Relaxed structures from a DFT study of CH2C(C)C(CH2)CH2 adsorbed on Ru(10-15)

They can include metastable forms and reference structures, such as a clean host or a free molecule. Learned potentials proposed many of the starting structures, and made any amorphous part.

A slab (C6H6Ru80), relaxed in rev-vdW-DF2 with the first 40 atoms held:
92
Lattice="12.5651 0 0 -1.1695 10.7792 0 0 0 22.5" pbc="T T F"
Ru 6.883 0.747 6
Ru 6.591 3.442 6
Ru 6.299 6.136 6
Ru 6.006 8.831 6
Ru 0.308 0.034 6.134
Ru 0.016 2.728 6.134
Ru -0.276 5.423 6.134
Ru -0.569 8.118 6.134
Ru 4.544 1.856 6.804
Ru 4.252 4.551 6.804
Ru 3.96 7.246 6.804
Ru 3.667 9.941 6.804
Ru 10.535 1.143 6.937
Ru 10.242 3.838 6.937
Ru 9.95 6.533 6.937
Ru 9.657 9.227 6.937
Ru 2.498 0.271 7.607
Ru 2.205 2.966 7.607
Ru 1.913 5.661 7.607
Ru 1.621 8.355 7.607
Ru 8.196 2.252 7.741
Ru 7.903 4.947 7.741
Ru 7.611 7.642 7.741
Ru 7.318 10.337 7.741
Ru 0.159 1.381 8.411
Ru -0.134 4.075 8.411
Ru -0.426 6.77 8.411
Ru -0.718 9.465 8.411
Ru 6.149 0.667 8.544
Ru 5.857 3.362 8.544
Ru 5.564 6.057 8.544
Ru 5.272 8.752 8.544
Ru 10.385 2.49 9.214
Ru 10.092 5.185 9.214
Ru 9.8 7.88 9.214
Ru 9.508 10.574 9.214
Ru 3.81 1.777 9.348
Ru 3.518 4.471 9.348
Ru 3.225 7.166 9.348
Ru 2.933 9.861 9.348
Ru 8.344 0.91 10.017
Ru 8.036 3.6 10.003
Ru 7.756 6.294 10.01
Ru 7.467 8.995 10.007
Ru 1.77 0.187 10.12
Ru 1.478 2.887 10.127
Ru 1.181 5.575 10.117
Ru 0.891 8.274 10.122
Ru 6.009 2.022 10.805
Ru 5.717 4.701 10.803
Ru 5.406 7.411 10.796
Ru 5.121 10.091 10.799
Ru 11.717 4.007 10.946
Ru 11.385 6.697 10.932
Ru 11.089 9.374 10.947
Ru 11.963 1.304 10.958
Ru 3.938 0.423 11.642
Ru 3.645 3.109 11.638
Ru 3.344 5.822 11.649
Ru 3.051 8.512 11.639
Ru 9.646 2.377 11.746
Ru 9.348 5.142 11.726
Ru 9.032 7.8 11.711
Ru 8.748 10.492 11.735
Ru 1.568 1.524 12.339
Ru 1.327 4.208 12.337
Ru 1.013 6.939 12.326
Ru 0.683 9.605 12.333
Ru 7.533 0.785 12.481
Ru 6.932 6.241 12.473
Ru 6.677 8.906 12.471
Ru 7.26 3.521 12.611
Ru 11.929 2.602 13.13
Ru 11.283 8.036 13.115
Ru 11.02 10.706 13.094
Ru 5.323 1.939 13.236
C 9.191 3.769 13.235
Ru 5.02 4.637 13.232
Ru 11.655 5.364 13.15
Ru 4.725 7.335 13.236
Ru 4.436 10.021 13.236
C 10.131 3.75 14.367
H 9.121 6.413 14.42
H 9.931 1.624 14.712
C 10.176 6.317 14.681
C 10.622 2.464 14.835
C 10.701 4.994 14.955
C -0.475 4.974 15.324
H 10.549 7.104 15.359
H 0.032 4.04 15.561
H 11.174 2.454 15.781
H -0.047 5.864 15.788

A slab (C6H6Ru80), relaxed in rev-vdW-DF2 with the first 40 atoms held:
92
Lattice="12.5651 0 0 -1.1695 10.7792 0 0 0 22.5" pbc="T T F"
Ru 6.883 0.747 6
Ru 6.591 3.442 6
Ru 6.299 6.136 6
Ru 6.006 8.831 6
Ru 0.308 0.034 6.134
Ru 0.016 2.728 6.134
Ru -0.276 5.423 6.134
Ru -0.569 8.118 6.134
Ru 4.544 1.856 6.804
Ru 4.252 4.551 6.804
Ru 3.96 7.246 6.804
Ru 3.667 9.941 6.804
Ru 10.535 1.143 6.937
Ru 10.242 3.838 6.937
Ru 9.95 6.533 6.937
Ru 9.657 9.227 6.937
Ru 2.498 0.271 7.607
Ru 2.205 2.966 7.607
Ru 1.913 5.661 7.607
Ru 1.621 8.355 7.607
Ru 8.196 2.252 7.741
Ru 7.903 4.947 7.741
Ru 7.611 7.642 7.741
Ru 7.318 10.337 7.741
Ru 0.159 1.381 8.411
Ru -0.134 4.075 8.411
Ru -0.426 6.77 8.411
Ru -0.718 9.465 8.411
Ru 6.149 0.667 8.544
Ru 5.857 3.362 8.544
Ru 5.564 6.057 8.544
Ru 5.272 8.752 8.544
Ru 10.385 2.49 9.214
Ru 10.092 5.185 9.214
Ru 9.8 7.88 9.214
Ru 9.508 10.574 9.214
Ru 3.81 1.777 9.348
Ru 3.518 4.471 9.348
Ru 3.225 7.166 9.348
Ru 2.933 9.861 9.348
Ru 8.338 0.904 10.002
Ru 8.049 3.593 10.002
Ru 7.753 6.29 9.998
Ru 7.454 8.991 9.998
Ru 1.77 0.194 10.122
Ru 1.472 2.893 10.117
Ru 1.177 5.573 10.112
Ru 0.894 8.28 10.123
Ru 6.002 2.018 10.803
Ru 5.716 4.711 10.809
Ru 5.422 7.395 10.813
Ru 5.127 10.102 10.798
Ru 11.979 1.287 10.944
Ru 11.671 3.993 10.95
Ru 11.396 6.695 10.94
Ru 11.12 9.378 10.917
Ru 3.632 3.127 11.649
Ru 3.331 5.813 11.643
Ru 3.04 8.505 11.649
Ru 3.918 0.418 11.652
Ru 9.62 2.399 11.736
Ru 9.337 5.075 11.691
Ru 9.061 7.804 11.712
Ru 8.774 10.506 11.742
Ru 1.613 1.56 12.323
Ru 1.244 4.229 12.343
Ru 1.026 6.907 12.317
Ru 0.698 9.633 12.342
Ru 7.53 0.846 12.472
Ru 7.265 3.499 12.468
Ru 6.998 6.183 12.546
Ru 6.646 8.936 12.544
Ru 11.892 2.623 13.09
Ru 11.571 5.381 13.115
Ru 11.252 7.99 13.13
Ru 10.983 10.725 13.108
Ru 5.303 1.942 13.226
Ru 4.989 4.61 13.233
Ru 4.655 7.32 13.243
Ru 4.384 10.04 13.231
C 9.508 9.242 13.329
C 8.419 8.622 14.1
C 8.616 7.171 14.316
C 10.066 6.797 14.477
H 10.141 5.668 14.614
C 7.288 9.34 14.611
C 7.54 6.306 14.688
H 7.437 10.412 14.776
H 7.817 5.334 15.105
H 6.676 6.76 15.19
H 10.448 7.231 15.424
H 6.673 8.853 15.373

A slab (C6H6Ru80), relaxed in rev-vdW-DF2 with the first 40 atoms held:
92
Lattice="12.5651 0 0 -1.1695 10.7792 0 0 0 22.5" pbc="T T F"
Ru 6.883 0.747 6
Ru 6.591 3.442 6
Ru 6.299 6.136 6
Ru 6.006 8.831 6
Ru 0.308 0.034 6.134
Ru 0.016 2.728 6.134
Ru -0.276 5.423 6.134
Ru -0.569 8.118 6.134
Ru 4.544 1.856 6.804
Ru 4.252 4.551 6.804
Ru 3.96 7.246 6.804
Ru 3.667 9.941 6.804
Ru 10.535 1.143 6.937
Ru 10.242 3.838 6.937
Ru 9.95 6.533 6.937
Ru 9.657 9.227 6.937
Ru 2.498 0.271 7.607
Ru 2.205 2.966 7.607
Ru 1.913 5.661 7.607
Ru 1.621 8.355 7.607
Ru 8.196 2.252 7.741
Ru 7.903 4.947 7.741
Ru 7.611 7.642 7.741
Ru 7.318 10.337 7.741
Ru 0.159 1.381 8.411
Ru -0.134 4.075 8.411
Ru -0.426 6.77 8.411
Ru -0.718 9.465 8.411
Ru 6.149 0.667 8.544
Ru 5.857 3.362 8.544
Ru 5.564 6.057 8.544
Ru 5.272 8.752 8.544
Ru 10.385 2.49 9.214
Ru 10.092 5.185 9.214
Ru 9.8 7.88 9.214
Ru 9.508 10.574 9.214
Ru 3.81 1.777 9.348
Ru 3.518 4.471 9.348
Ru 3.225 7.166 9.348
Ru 2.933 9.861 9.348
Ru 8.331 0.919 10.009
Ru 8.058 3.592 10.015
Ru 7.757 6.29 10.009
Ru 7.464 8.982 10.015
Ru 1.766 0.194 10.113
Ru 1.482 2.892 10.117
Ru 1.181 5.59 10.114
Ru 0.892 8.268 10.116
Ru 5.997 2.029 10.793
Ru 5.717 4.713 10.801
Ru 5.418 7.405 10.789
Ru 5.129 10.087 10.799
Ru 11.999 1.3 10.911
Ru 11.113 9.364 10.917
Ru 11.685 3.986 10.953
Ru 11.375 6.684 10.964
Ru 3.919 0.431 11.628
Ru 3.639 3.121 11.645
Ru 3.353 5.825 11.644
Ru 3.049 8.497 11.633
Ru 9.341 5.099 11.739
Ru 9.055 7.786 11.703
Ru 8.76 10.478 11.713
Ru 9.623 2.394 11.835
Ru 1.62 1.571 12.323
Ru 1.342 4.272 12.314
Ru 0.966 6.92 12.348
Ru 0.73 9.6 12.314
Ru 7.471 0.785 12.518
Ru 7.246 3.531 12.481
Ru 6.966 6.212 12.472
Ru 6.686 8.961 12.54
Ru 11.887 2.662 13.113
Ru 11.632 5.304 13.104
Ru 11.297 8.103 13.14
Ru 11.104 10.747 13.094
Ru 5.275 1.956 13.23
Ru 5.022 4.64 13.233
Ru 4.729 7.322 13.226
Ru 4.346 10.004 13.227
C 10.425 1.265 13.393
C 10.08 0.079 14.142
C 7.51 10.384 14.147
H 8.025 0.496 14.44
H 9.153 8.148 14.78
C 10.013 10.153 14.844
C 10.104 8.686 14.882
H 7.293 9.618 14.91
C 12.284 0.19 15.276
H 12.089 1.217 15.595
H 10.715 8.295 15.712
H -0.611 10.48 15.773

A slab (C6H6Ru80), relaxed in rev-vdW-DF2 with the first 40 atoms held:
92
Lattice="12.5651 0 0 -1.1695 10.7792 0 0 0 22.5" pbc="T T F"
Ru 6.883 0.747 6
Ru 6.591 3.442 6
Ru 6.299 6.136 6
Ru 6.006 8.831 6
Ru 0.308 0.034 6.134
Ru 0.016 2.728 6.134
Ru -0.276 5.423 6.134
Ru -0.569 8.118 6.134
Ru 4.544 1.856 6.804
Ru 4.252 4.551 6.804
Ru 3.96 7.246 6.804
Ru 3.667 9.941 6.804
Ru 10.535 1.143 6.937
Ru 10.242 3.838 6.937
Ru 9.95 6.533 6.937
Ru 9.657 9.227 6.937
Ru 2.498 0.271 7.607
Ru 2.205 2.966 7.607
Ru 1.913 5.661 7.607
Ru 1.621 8.355 7.607
Ru 8.196 2.252 7.741
Ru 7.903 4.947 7.741
Ru 7.611 7.642 7.741
Ru 7.318 10.337 7.741
Ru 0.159 1.381 8.411
Ru -0.134 4.075 8.411
Ru -0.426 6.77 8.411
Ru -0.718 9.465 8.411
Ru 6.149 0.667 8.544
Ru 5.857 3.362 8.544
Ru 5.564 6.057 8.544
Ru 5.272 8.752 8.544
Ru 10.385 2.49 9.214
Ru 10.092 5.185 9.214
Ru 9.8 7.88 9.214
Ru 9.508 10.574 9.214
Ru 3.81 1.777 9.348
Ru 3.518 4.471 9.348
Ru 3.225 7.166 9.348
Ru 2.933 9.861 9.348
Ru 8.343 0.906 10.008
Ru 8.056 3.602 10.007
Ru 7.765 6.295 10.007
Ru 7.47 8.992 10.005
Ru 1.749 0.191 10.105
Ru 1.476 2.877 10.13
Ru 1.183 5.579 10.12
Ru 0.893 8.271 10.109
Ru 5.985 2.014 10.8
Ru 5.703 4.712 10.793
Ru 5.415 7.404 10.792
Ru 5.112 10.098 10.809
Ru 11.984 1.308 10.933
Ru 11.675 4.001 10.918
Ru 11.379 6.692 10.931
Ru 11.088 9.384 10.925
Ru 3.977 0.424 11.632
Ru 3.64 3.142 11.602
Ru 3.065 8.498 11.635
Ru 9.337 5.11 11.741
Ru 3.343 5.812 11.657
Ru 9.043 7.799 11.737
Ru 9.61 2.419 11.76
Ru 8.736 10.483 11.756
Ru 1.264 4.261 12.329
Ru 0.993 6.915 12.332
Ru 0.65 9.506 12.39
Ru 7.593 0.811 12.465
Ru 1.572 1.612 12.508
Ru 7.284 3.544 12.465
Ru 6.954 6.201 12.471
Ru 6.663 8.915 12.473
Ru 11.814 2.699 13.078
Ru 11.591 5.353 13.07
Ru 11.285 8.034 13.076
Ru 10.878 10.721 13.082
Ru 4.743 7.327 13.223
C 2.853 0.127 13.293
Ru 5.362 1.985 13.311
Ru 5.014 4.668 13.259
Ru 4.475 9.999 13.284
C 2.718 1.105 14.336
C 1.354 1.406 14.711
C 3.972 1.681 14.867
H 3.425 3.777 14.893
H 0.741 0.519 14.974
C 4.277 3.086 15.018
C 5.064 0.731 15.099
H 3.576 10.445 15.223
H 1.168 2.266 15.362
H 5.837 1.009 15.823
H 4.974 3.364 15.816

A slab (C6H6Ru80), relaxed in rev-vdW-DF2 with the first 40 atoms held:
92
Lattice="12.5651 0 0 -1.1695 10.7792 0 0 0 22.5" pbc="T T F"
Ru 6.883 0.747 6
Ru 6.591 3.442 6
Ru 6.299 6.136 6
Ru 6.006 8.831 6
Ru 0.308 0.034 6.134
Ru 0.016 2.728 6.134
Ru -0.276 5.423 6.134
Ru -0.569 8.118 6.134
Ru 4.544 1.856 6.804
Ru 4.252 4.551 6.804
Ru 3.96 7.246 6.804
Ru 3.667 9.941 6.804
Ru 10.535 1.143 6.937
Ru 10.242 3.838 6.937
Ru 9.95 6.533 6.937
Ru 9.657 9.227 6.937
Ru 2.498 0.271 7.607
Ru 2.205 2.966 7.607
Ru 1.913 5.661 7.607
Ru 1.621 8.355 7.607
Ru 8.196 2.252 7.741
Ru 7.903 4.947 7.741
Ru 7.611 7.642 7.741
Ru 7.318 10.337 7.741
Ru 0.159 1.381 8.411
Ru -0.134 4.075 8.411
Ru -0.426 6.77 8.411
Ru -0.718 9.465 8.411
Ru 6.149 0.667 8.544
Ru 5.857 3.362 8.544
Ru 5.564 6.057 8.544
Ru 5.272 8.752 8.544
Ru 10.385 2.49 9.214
Ru 10.092 5.185 9.214
Ru 9.8 7.88 9.214
Ru 9.508 10.574 9.214
Ru 3.81 1.777 9.348
Ru 3.518 4.471 9.348
Ru 3.225 7.166 9.348
Ru 2.933 9.861 9.348
Ru 8.342 0.895 9.997
Ru 8.061 3.603 10.016
Ru 7.764 6.297 10.006
Ru 7.466 8.99 10.005
Ru 1.766 0.188 10.12
Ru 1.478 2.881 10.114
Ru 1.182 5.586 10.107
Ru 0.892 8.271 10.106
Ru 6 2.018 10.789
Ru 5.713 4.714 10.799
Ru 5.42 7.404 10.801
Ru 5.13 10.091 10.791
Ru 11.986 1.325 10.917
Ru 11.685 3.992 10.941
Ru 11.381 6.705 10.941
Ru 11.101 9.392 10.941
Ru 3.91 0.435 11.637
Ru 3.63 3.122 11.645
Ru 3.348 5.818 11.642
Ru 3.049 8.503 11.641
Ru 9.64 2.413 11.734
Ru 9.357 5.12 11.714
Ru 9.04 7.798 11.742
Ru 8.736 10.493 11.828
Ru 1.583 1.532 12.344
Ru 1.302 4.229 12.324
Ru 0.981 6.928 12.323
Ru 0.765 9.592 12.319
Ru 7.476 0.812 12.506
Ru 7.267 3.548 12.507
Ru 6.961 6.231 12.467
Ru 6.662 8.887 12.472
Ru 11.964 2.724 13.134
Ru 11.624 5.367 13.088
Ru 11.323 8.07 13.09
Ru 11.017 10.725 13.098
Ru 5.233 1.945 13.236
Ru 4.986 4.661 13.23
Ru 4.724 7.327 13.226
Ru 4.372 9.976 13.218
C 10.432 0.875 13.419
C 9.941 1.955 14.222
C 8.49 2.248 14.364
C 7.632 1.1 14.622
C 7.995 3.587 14.561
H 8.737 4.386 14.657
C 10.94 2.702 14.989
H 8.107 0.21 15.05
H 6.7 1.366 15.164
H 7.154 3.692 15.256
H 10.605 3.604 15.509
H 11.624 2.089 15.591
